Relaxed structures from a DFT study of Ru(EtCp)2 adsorbed on bare cubic TaN(100), distorted

They can include metastable forms and reference structures, such as a clean host or a free molecule. Learned potentials proposed many of the starting structures, and made any amorphous part.

A slab (C14H18N48RuTa48), relaxed in r2SCAN+rVV10 with the first 32 atoms held:
129
Lattice="12.4087 0 0 0 12.4087 0 0 0 29" pbc="T T F"
N 0 0 5
N 3.102 0 5
N 6.204 0 5
N 9.306 0 5
Ta 1.551 1.551 5
Ta 4.653 1.551 5
Ta 7.755 1.551 5
Ta 10.858 1.551 5
N 0 3.102 5
N 3.102 3.102 5
N 6.204 3.102 5
N 9.306 3.102 5
Ta 1.551 4.653 5
Ta 4.653 4.653 5
Ta 7.755 4.653 5
Ta 10.858 4.653 5
N 0 6.204 5
N 3.102 6.204 5
N 6.204 6.204 5
N 9.306 6.204 5
Ta 1.551 7.755 5
Ta 4.653 7.755 5
Ta 7.755 7.755 5
Ta 10.858 7.755 5
N 0 9.306 5
N 3.102 9.306 5
N 6.204 9.306 5
N 9.306 9.306 5
Ta 1.551 10.858 5
Ta 4.653 10.858 5
Ta 7.755 10.858 5
Ta 10.858 10.858 5
Ta 9.166 0 7.116
N 4.607 1.363 7.103
N 10.851 1.378 7.146
N 1.6 1.737 7.103
N 7.761 1.72 7.148
Ta 9.446 3.096 7.112
N 1.599 4.467 7.1
N 7.767 4.484 7.141
N 4.607 4.843 7.09
N 10.845 4.819 7.148
Ta 9.166 6.207 7.116
N 4.609 7.566 7.1
N 10.851 7.589 7.144
N 1.591 7.948 7.103
N 7.766 7.927 7.144
Ta 9.447 9.307 7.115
N 1.6 10.669 7.102
N 7.763 10.688 7.145
N 4.607 11.043 7.104
N 10.848 11.029 7.14
Ta 2.885 -0.001 7.162
Ta 6.29 -0.001 7.234
Ta 3.32 3.101 7.162
Ta 6.055 3.103 7.199
Ta 12.324 3.101 7.232
Ta 0.148 6.207 7.208
Ta 2.88 6.21 7.152
Ta 6.292 6.207 7.229
Ta 3.32 9.305 7.162
Ta 6.055 9.304 7.197
Ta 12.325 9.304 7.237
Ta 0.15 12.407 7.193
Ta 7.631 1.432 9.247
Ta 4.775 1.465 9.223
Ta 1.428 1.635 9.226
Ta 10.986 1.666 9.246
Ta 10.985 4.527 9.25
Ta 1.426 4.57 9.222
Ta 4.777 4.726 9.216
Ta 7.631 4.771 9.242
Ta 7.626 7.638 9.245
Ta 4.775 7.669 9.23
Ta 1.436 7.818 9.248
Ta 10.979 7.88 9.247
Ta 10.98 10.744 9.242
Ta 1.424 10.775 9.225
Ta 4.777 10.939 9.224
Ta 7.631 10.97 9.243
N 9.315 3.099 9.348
N 3.076 6.198 9.31
N 9.292 6.205 9.347
N 3.138 9.313 9.339
N 3.067 0 9.361
N 9.299 0 9.352
N 3.133 3.102 9.357
N 9.312 9.309 9.351
N 12.379 0 9.546
N 6.243 3.096 9.545
N 12.353 6.197 9.528
N 6.235 9.307 9.552
N 6.183 -0.001 9.927
N 0.021 3.1 9.946
N 6.191 6.201 9.93
N 0.011 9.318 9.929
H 4.379 4.178 11.496
H 0.546 7.614 12.047
C 1.563 7.253 12.112
H 2.778 9.143 12.133
C 2.743 8.067 12.201
H 1.304 5.026 12.259
C 1.969 5.882 12.256
C 3.392 5.84 12.411
C 3.868 7.195 12.359
C 4.223 4.605 12.512
H 4.897 7.506 12.469
H 6.194 5.489 12.595
H 3.645 3.823 13.015
H 6.113 3.845 13.23
C 5.578 4.795 13.171
Ru 2.513 6.962 14.063
H 5.46 5.194 14.18
H 1.569 3.732 14.379
C 1.658 3.503 15.443
H 1.905 2.445 15.547
H 0.73 8.691 15.598
H 3.709 4.128 15.694
H 0.276 6.041 15.685
C 1.48 7.925 15.726
C 1.24 6.517 15.771
H 0.679 3.659 15.899
C 2.496 5.846 15.94
C 2.883 8.138 15.864
H 3.384 9.093 15.864
C 3.507 6.859 15.993
C 2.723 4.374 16.098
H 4.565 6.68 16.117
H 2.77 4.143 17.17

A slab (C14H18N48RuTa48), relaxed in r2SCAN+rVV10 with the first 32 atoms held:
129
Lattice="12.4087 0 0 0 12.4087 0 0 0 29" pbc="T T F"
N 0 0 5
N 3.102 0 5
N 6.204 0 5
N 9.306 0 5
Ta 1.551 1.551 5
Ta 4.653 1.551 5
Ta 7.755 1.551 5
Ta 10.858 1.551 5
N 0 3.102 5
N 3.102 3.102 5
N 6.204 3.102 5
N 9.306 3.102 5
Ta 1.551 4.653 5
Ta 4.653 4.653 5
Ta 7.755 4.653 5
Ta 10.858 4.653 5
N 0 6.204 5
N 3.102 6.204 5
N 6.204 6.204 5
N 9.306 6.204 5
Ta 1.551 7.755 5
Ta 4.653 7.755 5
Ta 7.755 7.755 5
Ta 10.858 7.755 5
N 0 9.306 5
N 3.102 9.306 5
N 6.204 9.306 5
N 9.306 9.306 5
Ta 1.551 10.858 5
Ta 4.653 10.858 5
Ta 7.755 10.858 5
Ta 10.858 10.858 5
N 4.611 1.362 7.095
N 10.843 1.383 7.137
N 1.598 1.739 7.097
N 7.765 1.72 7.143
Ta 9.445 3.108 7.117
N 1.591 4.461 7.105
N 4.61 4.843 7.104
N 10.853 4.823 7.145
Ta 9.165 6.198 7.116
N 4.603 7.568 7.097
N 10.845 7.585 7.146
N 1.602 7.942 7.105
N 7.77 7.924 7.14
Ta 9.45 9.311 7.114
N 1.598 10.671 7.103
N 7.763 10.683 7.142
N 4.609 11.047 7.101
N 10.852 11.03 7.145
Ta 9.165 12.404 7.115
Ta 0.148 0.002 7.193
Ta 2.886 0 7.162
Ta 3.321 3.103 7.157
Ta 6.054 3.104 7.21
Ta 12.321 3.105 7.235
N 7.759 4.483 7.15
Ta 0.148 6.203 7.201
Ta 2.88 6.199 7.156
Ta 6.287 6.201 7.234
Ta 3.32 9.31 7.16
Ta 6.057 9.305 7.193
Ta 12.324 9.307 7.23
Ta 6.294 12.407 7.232
Ta 7.634 1.43 9.243
Ta 4.775 1.476 9.219
Ta 1.425 1.628 9.218
Ta 10.979 1.666 9.241
Ta 10.983 4.535 9.249
Ta 1.436 4.574 9.243
Ta 4.771 4.726 9.244
Ta 7.634 7.64 9.242
Ta 4.784 7.679 9.219
Ta 1.425 7.849 9.221
Ta 10.984 7.874 9.246
Ta 10.983 10.742 9.244
Ta 1.43 10.781 9.223
Ta 4.773 10.932 9.221
Ta 7.634 10.969 9.242
N 3.135 3.098 9.329
Ta 7.629 4.775 9.252
N 3.072 6.218 9.313
N 9.316 3.103 9.352
N 9.299 6.205 9.35
N 3.138 9.305 9.364
N 9.316 9.306 9.351
N 3.065 12.407 9.362
N 9.3 12.405 9.351
N 12.375 0 9.547
N 6.247 3.098 9.549
N 12.374 6.21 9.547
N 6.24 9.308 9.547
N 0.004 3.089 9.922
N 6.189 6.216 9.933
N 0.021 9.31 9.932
N 6.188 12.398 9.913
H 4.443 1.405 11.568
H 3.255 6.522 12.047
C 1.941 4.71 12.204
H 0.942 5.124 12.183
C 3.165 5.455 12.177
H 6.477 2.688 12.262
C 4.252 4.525 12.275
H 5.3 4.789 12.309
C 3.704 3.204 12.444
C 2.28 3.327 12.4
C 4.47 1.93 12.549
H 1.569 2.515 12.467
C 5.917 2.088 12.984
H 6.405 1.116 13.055
H 3.937 1.238 13.207
H 5.972 2.585 13.955
Ru 3.026 4.458 14.093
H 2.205 1.23 14.805
H 4.52 1.8 15.727
H 1.267 6.165 15.677
H 3.898 6.759 15.673
C 2.494 1.065 15.845
C 2.078 5.46 15.781
C 3.469 5.775 15.778
H 2.823 0.031 15.95
C 1.946 4.045 15.935
C 4.192 4.551 15.926
H 1.015 3.502 15.97
C 3.255 3.473 16.033
H 5.267 4.452 15.96
C 3.594 2.033 16.261
H 1.601 1.19 16.46
H 3.818 1.89 17.326

A slab (C14H18N48RuTa48), relaxed in r2SCAN+rVV10 with the first 32 atoms held:
129
Lattice="12.4087 0 0 0 12.4087 0 0 0 29" pbc="T T F"
N 0 0 5
N 3.102 0 5
N 6.204 0 5
N 9.306 0 5
Ta 1.551 1.551 5
Ta 4.653 1.551 5
Ta 7.755 1.551 5
Ta 10.858 1.551 5
N 0 3.102 5
N 3.102 3.102 5
N 6.204 3.102 5
N 9.306 3.102 5
Ta 1.551 4.653 5
Ta 4.653 4.653 5
Ta 7.755 4.653 5
Ta 10.858 4.653 5
N 0 6.204 5
N 3.102 6.204 5
N 6.204 6.204 5
N 9.306 6.204 5
Ta 1.551 7.755 5
Ta 4.653 7.755 5
Ta 7.755 7.755 5
Ta 10.858 7.755 5
N 0 9.306 5
N 3.102 9.306 5
N 6.204 9.306 5
N 9.306 9.306 5
Ta 1.551 10.858 5
Ta 4.653 10.858 5
Ta 7.755 10.858 5
Ta 10.858 10.858 5
N 4.604 1.365 7.101
N 10.844 1.382 7.14
N 1.597 1.742 7.09
N 7.769 1.717 7.148
Ta 9.448 3.107 7.116
N 1.596 4.465 7.1
N 7.762 4.488 7.143
N 4.614 4.846 7.103
N 10.847 4.827 7.145
Ta 9.166 6.207 7.116
N 4.604 7.567 7.102
N 10.85 7.587 7.145
N 1.597 7.942 7.105
N 7.764 7.928 7.141
Ta 9.445 9.308 7.116
N 1.596 10.671 7.103
N 7.76 10.684 7.147
N 4.604 11.045 7.102
N 10.853 11.027 7.147
Ta 9.166 12.401 7.112
Ta 0.149 0.002 7.199
Ta 2.884 -0.001 7.162
Ta 6.289 0 7.231
Ta 3.324 3.108 7.151
Ta 6.056 3.104 7.208
Ta 12.32 3.106 7.228
Ta 0.149 6.204 7.196
Ta 2.884 6.204 7.163
Ta 6.288 6.203 7.237
Ta 3.318 9.307 7.162
Ta 6.054 9.305 7.193
Ta 12.322 9.307 7.234
Ta 4.778 1.468 9.224
Ta 1.429 1.623 9.215
Ta 10.983 1.671 9.242
Ta 10.987 4.538 9.245
Ta 1.429 4.566 9.228
Ta 4.768 4.715 9.247
Ta 7.635 4.779 9.246
Ta 7.633 7.643 9.243
Ta 4.78 7.673 9.225
Ta 1.427 7.838 9.225
Ta 10.982 7.87 9.243
Ta 10.981 10.739 9.246
Ta 1.429 10.774 9.224
Ta 4.776 10.941 9.225
Ta 7.625 10.973 9.246
Ta 7.628 1.423 9.25
N 3.13 3.097 9.31
N 9.322 3.104 9.346
N 3.066 6.211 9.341
N 9.297 12.406 9.348
N 3.068 0.003 9.362
N 9.301 6.208 9.351
N 3.137 9.308 9.362
N 9.313 9.307 9.352
N 6.263 3.095 9.524
N 6.233 9.307 9.546
N 12.369 12.403 9.544
N 12.378 6.206 9.551
N 0.013 3.101 9.928
N 6.193 6.215 9.93
N 0.021 9.307 9.927
N 6.182 12.406 9.949
H 1.535 1.249 11.563
C 4.713 4.085 12.12
H 5.731 4.439 12.053
H 3.509 5.984 12.102
C 3.537 4.908 12.181
H 4.964 1.864 12.305
C 4.3 2.718 12.275
C 2.408 4.043 12.349
H 3.509 12.338 12.251
C 2.874 2.687 12.42
H 1.375 4.354 12.439
C 2.017 1.472 12.539
C 2.752 0.219 12.985
H 2.061 11.791 13.093
H 1.167 1.688 13.193
H 3.252 0.386 13.941
Ru 3.743 3.834 14.063
H 0.448 3.317 14.753
H 6.191 3.96 15.649
H 4.608 6.146 15.621
H 1.883 1.434 15.716
C 5.117 3.968 15.75
C 4.279 5.124 15.736
C 0.405 3.006 15.799
H 11.994 2.296 15.912
C 4.279 2.824 15.914
C 2.929 4.69 15.892
H 2.061 5.331 15.911
H 4.611 1.798 15.962
C 2.917 3.261 16.001
C 1.726 2.385 16.235
H 0.164 3.887 16.396
H 1.675 2.14 17.303

A slab (C14H18N48RuTa48), relaxed in r2SCAN+rVV10 with the first 32 atoms held:
129
Lattice="12.4087 0 0 0 12.4087 0 0 0 29" pbc="T T F"
N 0 0 5
N 3.102 0 5
N 6.204 0 5
N 9.306 0 5
Ta 1.551 1.551 5
Ta 4.653 1.551 5
Ta 7.755 1.551 5
Ta 10.858 1.551 5
N 0 3.102 5
N 3.102 3.102 5
N 6.204 3.102 5
N 9.306 3.102 5
Ta 1.551 4.653 5
Ta 4.653 4.653 5
Ta 7.755 4.653 5
Ta 10.858 4.653 5
N 0 6.204 5
N 3.102 6.204 5
N 6.204 6.204 5
N 9.306 6.204 5
Ta 1.551 7.755 5
Ta 4.653 7.755 5
Ta 7.755 7.755 5
Ta 10.858 7.755 5
N 0 9.306 5
N 3.102 9.306 5
N 6.204 9.306 5
N 9.306 9.306 5
Ta 1.551 10.858 5
Ta 4.653 10.858 5
Ta 7.755 10.858 5
Ta 10.858 10.858 5
N 10.847 1.357 7.136
N 1.581 1.738 7.108
N 7.818 1.717 7.111
Ta 3.298 3.095 7.107
Ta 9.501 3.102 7.132
N 1.588 4.466 7.109
N 7.819 4.485 7.102
N 4.644 4.831 7.143
N 10.847 4.851 7.127
N 4.644 7.555 7.118
N 10.853 7.577 7.141
N 1.611 7.925 7.108
N 7.774 7.949 7.098
Ta 3.292 9.304 7.143
Ta 9.5 9.305 7.106
N 1.614 10.691 7.108
N 7.773 10.663 7.092
N 4.64 11.051 7.122
Ta 2.924 0.013 7.154
Ta 6.342 0.003 7.23
N 4.646 1.365 7.151
Ta 6.133 3.096 7.209
Ta 12.311 3.103 7.226
Ta 0.142 6.212 7.211
Ta 2.925 6.193 7.152
Ta 6.352 6.2 7.228
Ta 9.132 6.224 7.157
Ta 6.089 9.3 7.24
Ta 12.345 9.31 7.209
N 10.85 11.037 7.152
Ta 0.137 12.403 7.214
Ta 9.135 12.393 7.151
Ta 1.47 1.557 9.21
Ta 7.653 1.615 9.229
Ta 10.974 1.636 9.234
Ta 4.798 4.537 9.247
Ta 1.463 4.647 9.209
Ta 7.651 4.57 9.213
Ta 10.967 4.565 9.222
Ta 7.664 7.727 9.236
Ta 1.46 7.828 9.225
Ta 4.739 7.841 9.218
Ta 11.035 7.875 9.246
Ta 1.458 10.787 9.227
Ta 4.745 10.787 9.225
Ta 7.691 10.901 9.199
N 3.093 0 9.338
N 9.302 0.008 9.343
Ta 4.801 1.651 9.255
N 3.087 6.205 9.332
N 9.301 6.189 9.324
N 9.348 9.311 9.333
Ta 11.027 10.753 9.252
N 3.133 3.099 9.382
N 9.329 3.098 9.42
N 3.127 9.313 9.447
N 6.148 6.181 9.548
N 6.167 0.009 9.606
N 12.386 6.211 9.583
N 12.388 12.406 9.593
N 6.255 9.323 9.657
N 0.062 3.099 9.771
N 6.238 3.102 9.954
N 0.041 9.309 9.962
H 8.966 7.624 11.389
H 7.688 10.887 11.547
C 8.035 7.792 11.923
H 9.294 10.234 11.923
H 11.434 4.601 12.088
H 9.805 5.321 12.105
H 7.16 5.719 12.111
C 8.289 10.367 12.332
C 7.146 6.761 12.397
C 7.668 9.033 12.57
C 10.637 4.989 12.733
H 11.518 6.945 12.936
H 10.285 4.151 13.34
C 6.202 7.371 13.27
H 8.773 12.254 13.259
C 6.522 8.758 13.376
C 8.317 11.301 13.532
C 11.165 6.137 13.586
H 5.387 6.868 13.767
H 7.311 11.505 13.904
H 5.985 9.48 13.973
H 12.044 5.792 14.146
Ru 8.241 7.568 14.069
H 8.894 10.853 14.342
C 10.175 6.695 14.562
H 10.787 8.843 14.695
C 10.129 8.053 15.026
H 8.907 4.936 15.13
C 9.146 5.981 15.256
C 9.082 8.171 15.989
C 8.469 6.888 16.127
H 8.801 9.067 16.52
H 7.644 6.644 16.779

The free adsorbate (C14H18Ru), relaxed in r2SCAN+rVV10:
33
C14H18Ru
Ru 0.819 0.837 -0.135
C 1.383 -0.257 -1.933
C -0.043 -0.303 -1.792
C -0.899 -1.527 -1.694
C -0.165 -2.756 -1.172
C -0.512 1.05 -1.844
C 0.61 1.917 -2.018
C 1.783 1.107 -2.072
H 2.045 -1.108 -1.933
H -1.758 -1.306 -1.053
H -1.312 -1.748 -2.686
H 0.618 -3.072 -1.863
H -0.851 -3.594 -1.045
H 0.305 -2.543 -0.211
H -1.545 1.356 -1.773
H 0.575 2.993 -2.095
H 2.795 1.461 -2.196
C 0.015 1.685 1.702
C -0.005 0.256 1.805
C -1.2 -0.613 2.05
C -2.518 0.011 1.611
C 1.353 -0.19 1.708
C 2.198 0.95 1.55
C 1.369 2.111 1.546
H -0.847 2.333 1.735
H -1.051 -1.569 1.538
H -1.251 -0.849 3.12
H -2.472 0.309 0.562
H -2.75 0.9 2.199
H -3.343 -0.691 1.737
H 1.678 -1.219 1.757
H 3.273 0.936 1.453
H 1.704 3.132 1.443

A slab (C14H18N48RuTa48), relaxed in rev-vdW-DF2 with the first 32 atoms held:
129
Lattice="12.4534 0 0 0 12.4534 0 0 0 29.1044" pbc="T T F"
N 0 0 5.018
N 3.113 0 5.018
N 6.226 0 5.018
N 9.339 0 5.018
Ta 1.557 1.557 5.018
Ta 4.67 1.557 5.018
Ta 7.783 1.557 5.018
Ta 10.897 1.557 5.018
N 0 3.113 5.018
N 3.113 3.113 5.018
N 6.226 3.113 5.018
N 9.339 3.113 5.018
Ta 1.557 4.67 5.018
Ta 4.67 4.67 5.018
Ta 7.783 4.67 5.018
Ta 10.897 4.67 5.018
N 0 6.226 5.018
N 3.113 6.226 5.018
N 6.226 6.226 5.018
N 9.339 6.226 5.018
Ta 1.557 7.783 5.018
Ta 4.67 7.783 5.018
Ta 7.783 7.783 5.018
Ta 10.897 7.783 5.018
N 0 9.339 5.018
N 3.113 9.339 5.018
N 6.226 9.339 5.018
N 9.339 9.339 5.018
Ta 1.557 10.897 5.018
Ta 4.67 10.897 5.018
Ta 7.783 10.897 5.018
Ta 10.897 10.897 5.018
N 4.639 1.377 7.145
N 1.584 1.742 7.133
N 1.582 4.487 7.142
N 4.648 4.856 7.142
N 4.641 7.602 7.147
N 1.584 10.716 7.148
N 4.639 11.077 7.148
Ta 0.133 0 7.238
Ta 2.924 0 7.183
N 10.886 1.392 7.164
N 7.792 1.719 7.171
Ta 3.307 3.119 7.174
Ta 6.09 3.115 7.245
Ta 9.475 3.115 7.162
N 7.787 4.507 7.164
N 10.887 4.836 7.167
Ta 0.132 6.226 7.237
Ta 2.924 6.224 7.181
Ta 9.203 6.228 7.162
N 10.89 7.618 7.166
N 1.585 7.962 7.151
N 7.792 7.951 7.164
Ta 3.302 9.34 7.18
Ta 6.095 9.339 7.234
Ta 9.478 9.34 7.162
N 7.79 10.73 7.168
N 10.893 11.061 7.169
Ta 9.204 12.449 7.158
Ta 12.352 3.116 7.258
Ta 6.324 6.228 7.266
Ta 12.358 9.338 7.26
Ta 6.322 12.452 7.259
Ta 4.767 1.51 9.263
Ta 7.684 1.453 9.284
Ta 1.465 1.577 9.254
Ta 10.992 1.646 9.276
Ta 1.462 4.64 9.264
Ta 10.996 4.587 9.279
Ta 4.757 4.687 9.283
Ta 7.697 4.769 9.277
Ta 7.69 7.7 9.28
Ta 1.46 7.82 9.269
Ta 4.765 7.757 9.267
Ta 10.993 7.868 9.278
Ta 10.993 10.809 9.281
Ta 1.465 10.858 9.266
Ta 4.762 10.932 9.269
Ta 7.682 10.981 9.282
N 3.079 -0.001 9.432
N 3.141 3.106 9.378
N 9.341 3.114 9.407
N 3.077 6.234 9.402
N 9.348 6.231 9.417
N 3.148 9.341 9.425
N 9.336 9.341 9.414
N 9.344 12.45 9.411
N 6.28 3.104 9.567
N 12.427 6.229 9.616
N 6.254 9.341 9.61
N 12.42 12.448 9.606
N 0.032 3.113 9.8
N 6.198 6.233 9.804
N 0.03 9.341 9.816
N 6.195 12.447 9.841
H 1.541 1.415 11.648
H 5.898 4.362 12.107
H 3.757 6.05 12.146
C 4.853 4.072 12.19
C 3.723 4.968 12.241
H 4.976 1.833 12.414
C 4.359 2.73 12.373
C 2.542 4.171 12.433
C 2.929 2.787 12.528
H 1.525 4.551 12.524
H 3.403 12.43 12.47
C 1.994 1.627 12.652
C 2.623 0.335 13.16
H 1.866 11.996 13.242
H 1.124 1.916 13.265
H 3.081 0.486 14.149
Ru 3.881 3.913 14.148
H 0.531 3.689 14.789
H 5.059 6.143 15.648
H 6.35 3.758 15.728
C 5.279 3.91 15.829
C 4.597 5.17 15.789
C 0.462 3.512 15.872
H 1.76 1.777 15.959
C 4.296 2.887 16.028
C 3.197 4.92 15.963
H 2.417 5.676 15.974
H 4.492 1.82 16.107
H 12.01 2.92 16.067
C 2.998 3.502 16.11
C 1.706 2.791 16.39
H 0.33 4.488 16.361
H 1.614 2.65 17.483

A slab (C14H18N48RuTa48), relaxed in vdW-DF2 with the first 32 atoms held:
129
Lattice="12.7711 0 0 0 12.7711 0 0 0 29.8468" pbc="T T F"
N 0 0 5.146
N 3.193 0 5.146
N 6.385 0 5.146
N 9.578 0 5.146
Ta 1.596 1.596 5.146
Ta 4.789 1.596 5.146
Ta 7.981 1.596 5.146
Ta 11.175 1.596 5.146
N 0 3.193 5.146
N 3.193 3.193 5.146
N 6.385 3.193 5.146
N 9.578 3.193 5.146
Ta 1.596 4.789 5.146
Ta 4.789 4.789 5.146
Ta 7.981 4.789 5.146
Ta 11.175 4.789 5.146
N 0 6.385 5.146
N 3.193 6.385 5.146
N 6.385 6.385 5.146
N 9.578 6.385 5.146
Ta 1.596 7.981 5.146
Ta 4.789 7.981 5.146
Ta 7.981 7.981 5.146
Ta 11.175 7.981 5.146
N 0 9.578 5.146
N 3.193 9.578 5.146
N 6.385 9.578 5.146
N 9.578 9.578 5.146
Ta 1.596 11.175 5.146
Ta 4.789 11.175 5.146
Ta 7.981 11.175 5.146
Ta 11.175 11.175 5.146
N 4.727 1.397 7.322
N 1.657 1.812 7.313
Ta 9.671 3.296 7.327
N 1.647 4.622 7.329
N 4.742 4.963 7.329
Ta 9.483 6.286 7.327
N 4.726 7.773 7.321
N 1.656 8.182 7.326
Ta 9.645 9.72 7.336
N 1.647 11.004 7.332
N 4.736 11.346 7.331
Ta 9.512 12.629 7.335
Ta 0.185 0.029 7.41
Ta 2.951 0.012 7.378
N 11.126 1.477 7.351
N 8.04 1.685 7.357
Ta 3.438 3.184 7.375
Ta 6.212 3.166 7.416
N 7.919 4.615 7.392
N 11.234 4.97 7.391
Ta 0.174 6.415 7.409
Ta 2.949 6.4 7.38
N 11.118 7.894 7.355
N 8.032 8.107 7.351
Ta 6.199 9.549 7.405
Ta 3.432 9.567 7.379
N 7.881 11.019 7.383
N 11.277 11.33 7.385
Ta 12.709 3.215 7.493
Ta 6.444 6.37 7.498
Ta 12.723 9.592 7.516
Ta 6.434 12.756 7.511
Ta 7.843 1.433 9.548
Ta 4.946 1.465 9.537
Ta 1.448 1.714 9.525
Ta 11.323 1.755 9.542
Ta 1.448 4.678 9.545
Ta 4.931 4.884 9.546
Ta 7.836 7.83 9.54
Ta 4.942 7.852 9.544
Ta 1.441 8.111 9.549
Ta 11.311 8.141 9.544
N 3.181 0.005 9.595
N 3.2 3.203 9.57
N 9.623 3.195 9.597
Ta 11.325 4.648 9.576
Ta 7.832 4.935 9.578
N 3.182 6.382 9.579
N 9.537 6.387 9.599
N 3.202 9.581 9.593
N 9.603 9.583 9.605
Ta 11.317 11.042 9.577
Ta 1.453 11.073 9.553
Ta 4.932 11.274 9.553
Ta 7.836 11.307 9.574
N 9.551 12.765 9.603
N 12.734 0.011 9.796
N 6.439 3.172 9.787
N 12.73 6.404 9.793
N 6.414 9.566 9.793
N 0.009 3.197 10.304
N 6.378 6.391 10.305
N 0.016 9.588 10.295
N 6.367 12.762 10.306
H 1.867 1.389 12.041
H 5.611 4.991 12.7
H 3.241 6.303 12.732
C 4.635 4.536 12.768
C 3.378 5.237 12.823
H 5.106 2.347 12.92
C 4.361 3.128 12.916
H 3.853 0.227 13.018
C 2.937 2.947 13.037
C 2.335 4.258 12.969
H 1.276 4.462 13.031
C 2.183 1.641 13.075
C 2.968 0.436 13.625
H 1.246 1.773 13.624
H 2.342 12.311 13.617
H 3.296 0.621 14.651
Ru 3.666 4.173 14.785
H 0.407 3.101 15.399
C 0.363 2.934 16.477
H 6.075 4.503 16.514
H 4.303 6.546 16.479
H 2.03 1.549 16.61
C 5.002 4.415 16.581
C 4.062 5.499 16.563
H 12.394 2.156 16.674
C 4.261 3.193 16.715
C 2.745 4.944 16.686
H 1.827 5.509 16.711
H 4.681 2.201 16.772
C 2.856 3.509 16.781
H 0.008 3.855 16.945
C 1.741 2.518 17.031
H 1.653 2.362 18.114
